Relaxed structures from a DFT study of gaseous GeOBr; name: bromooxogermanium

They can include metastable forms and fragments. An ion may have rearranged or come apart. Learned potentials proposed many of the starting structures.

The neutral form of GeOBr (1 Br, 1 Ge and 1 O atoms, doublet), relaxed in ωB97X-D3(BJ):
3
pbc="F F F"
Ge -0.615 -0.177 -0.258
O -0.987 0.718 1.077
Br 1.602 -0.541 -0.819

The cation of GeOBr (1 Br, 1 Ge and 1 O atoms, charge +1, singlet), relaxed in ωB97X-D3(BJ):
3
pbc="F F F"
Ge -1.1 -0.421 -0.608
O -0.265 0.461 0.668
Br 1.365 -0.04 -0.06

The anion of GeOBr (1 Br, 1 Ge and 1 O atoms, charge -1, singlet), relaxed in ωB97X-D3(BJ):
3
pbc="F F F"
Ge -0.219 0.394 0.762
O 1.21 1.013 0.2
Br -0.991 -1.407 -0.961
